Relaxed structures: RaS2

Biaxial strain was applied to RaS2 in the (001) plane. Positive strain is tensile. The atoms and the rest of the lattice relaxed, so that the only stress is the imposed one.

RaS2 (C2/c), relaxed in HISS:
{"group": "C2/c", "cell": {"a": 9.476, "b": 4.897, "c": 9.284, "beta": 117.85}, "sites": [["Ra", "4e", 0, 0.147, 0.25], ["S", "8f", 0.1619, 0.3497, 0.0177]]}

RaS2 (C2/c), -1.6% biaxial strain in the (001) plane, relaxed in HSE06:
{"group": "C2/c", "cell": {"a": 9.347, "b": 4.831, "c": 9.437, "beta": 117.6}, "sites": [["Ra", "4e", 0, 0.147, 0.25], ["S", "8f", 0.1598, 0.3501, 0.0181]]}

RaS2 (C2/c), -1.6% biaxial strain in the (001) plane, relaxed in PBEsol:
{"group": "C2/c", "cell": {"a": 9.125, "b": 4.732, "c": 9.416, "beta": 117.83}, "sites": [["Ra", "4e", 0, 0.149, 0.25], ["S", "8f", 0.1572, 0.3485, 0.0205]]}

RaS2 (C2/c), -1.6% biaxial strain in the (001) plane, relaxed in r2SCAN:
{"group": "C2/c", "cell": {"a": 9.388, "b": 4.818, "c": 9.505, "beta": 118.08}, "sites": [["Ra", "4e", 0, 0.3485, 0.25], ["S", "8f", 0.16, 0.1541, 0.0203]]}

RaS2 (C2/c), -1.6% biaxial strain in the (001) plane, relaxed in HISS:
{"group": "C2/c", "cell": {"a": 9.323, "b": 4.818, "c": 9.379, "beta": 117.27}, "sites": [["Ra", "4e", 0, 0.3537, 0.25], ["S", "8f", 0.1601, 0.1494, 0.0173]]}

RaS2 (C2/c), -0.8% biaxial strain in the (001) plane, relaxed in HSE06:
{"group": "C2/c", "cell": {"a": 9.423, "b": 4.87, "c": 9.382, "beta": 117.77}, "sites": [["Ra", "4e", 0, 0.1466, 0.25], ["S", "8f", 0.1608, 0.3502, 0.0183]]}

RaS2 (C2/c), -0.8% biaxial strain in the (001) plane, relaxed in PBEsol:
{"group": "C2/c", "cell": {"a": 9.199, "b": 4.77, "c": 9.36, "beta": 117.99}, "sites": [["Ra", "4e", 0, 0.1486, 0.25], ["S", "8f", 0.1582, 0.3487, 0.0205]]}

RaS2 (C2/c), -0.8% biaxial strain in the (001) plane, relaxed in r2SCAN:
{"group": "C2/c", "cell": {"a": 9.465, "b": 4.857, "c": 9.438, "beta": 118.11}, "sites": [["Ra", "4e", 0, 0.3498, 0.25], ["S", "8f", 0.161, 0.1531, 0.0203]]}

RaS2 (C2/c), -0.8% biaxial strain in the (001) plane, relaxed in HISS:
{"group": "C2/c", "cell": {"a": 9.399, "b": 4.858, "c": 9.328, "beta": 117.51}, "sites": [["Ra", "4e", 0, 0.3536, 0.25], ["S", "8f", 0.161, 0.1497, 0.0175]]}

RaS2 (C2/c), +0.8% biaxial strain in the (001) plane, relaxed in HSE06:
{"group": "C2/c", "cell": {"a": 9.575, "b": 4.949, "c": 9.288, "beta": 118.31}, "sites": [["Ra", "4e", 0, 0.3531, 0.25], ["S", "8f", 0.1626, 0.1504, 0.0186]]}

RaS2 (C2/c), +0.8% biaxial strain in the (001) plane, relaxed in PBEsol:
{"group": "C2/c", "cell": {"a": 9.347, "b": 4.847, "c": 9.248, "beta": 118.4}, "sites": [["Ra", "4e", 0, 0.3517, 0.25], ["S", "8f", 0.1602, 0.1512, 0.0208]]}

RaS2 (C2/c), +0.8% biaxial strain in the (001) plane, relaxed in r2SCAN:
{"group": "C2/c", "cell": {"a": 9.618, "b": 4.935, "c": 9.329, "beta": 118.53}, "sites": [["Ra", "4e", 0, 0.3503, 0.25], ["S", "8f", 0.163, 0.1528, 0.0206]]}

RaS2 (C2/c), +0.8% biaxial strain in the (001) plane, relaxed in HISS:
{"group": "C2/c", "cell": {"a": 9.551, "b": 4.936, "c": 9.239, "beta": 118.15}, "sites": [["Ra", "4e", 0, 0.3526, 0.25], ["S", "8f", 0.1628, 0.1507, 0.0179]]}

RaS2 (C2/c), +1.6% biaxial strain in the (001) plane, relaxed in HSE06:
{"group": "C2/c", "cell": {"a": 9.651, "b": 4.988, "c": 9.244, "beta": 118.63}, "sites": [["Ra", "4e", 0, 0.1472, 0.25], ["S", "8f", 0.1635, 0.3492, 0.0188]]}

RaS2 (C2/c), +1.6% biaxial strain in the (001) plane, relaxed in PBEsol:
{"group": "C2/c", "cell": {"a": 9.422, "b": 4.885, "c": 9.192, "beta": 118.63}, "sites": [["Ra", "4e", 0, 0.3517, 0.25], ["S", "8f", 0.1613, 0.1512, 0.0211]]}

RaS2 (C2/c), +1.6% biaxial strain in the (001) plane, relaxed in r2SCAN:
{"group": "C2/c", "cell": {"a": 9.694, "b": 4.974, "c": 9.28, "beta": 118.81}, "sites": [["Ra", "4e", 0, 0.1498, 0.25], ["S", "8f", 0.1639, 0.347, 0.0208]]}

RaS2 (C2/c), +1.6% biaxial strain in the (001) plane, relaxed in HISS:
{"group": "C2/c", "cell": {"a": 9.627, "b": 4.975, "c": 9.195, "beta": 118.51}, "sites": [["Ra", "4e", 0, 0.352, 0.25], ["S", "8f", 0.1637, 0.1513, 0.0182]]}

RaS2 (C2/c), +1.6% biaxial strain in the (001) plane, other dimensions held, relaxed in HSE06:
{"group": "C2/c", "cell": {"a": 9.651, "b": 4.988, "c": 9.356, "beta": 118.28}, "sites": [["Ra", "4e", 0, 0.1463, 0.25], ["S", "8f", 0.163, 0.3498, 0.0178]]}

RaS2 (C2/c), +1.6% biaxial strain in the (001) plane, other dimensions held, relaxed in PBEsol:
{"group": "C2/c", "cell": {"a": 9.421, "b": 4.885, "c": 9.338, "beta": 118.57}, "sites": [["Ra", "4e", 0, 0.3516, 0.25], ["S", "8f", 0.1606, 0.1516, 0.0201]]}

RaS2 (C2/c), +1.6% biaxial strain in the (001) plane, other dimensions held, relaxed in r2SCAN:
{"group": "C2/c", "cell": {"a": 9.694, "b": 4.974, "c": 9.426, "beta": 118.79}, "sites": [["Ra", "4e", 0, 0.1503, 0.25], ["S", "8f", 0.1631, 0.3463, 0.0198]]}

RaS2 (C2/c), +1.6% biaxial strain in the (001) plane, other dimensions held, relaxed in HISS:
{"group": "C2/c", "cell": {"a": 9.627, "b": 4.975, "c": 9.314, "beta": 118.18}, "sites": [["Ra", "4e", 0, 0.3531, 0.25], ["S", "8f", 0.1631, 0.1508, 0.0171]]}
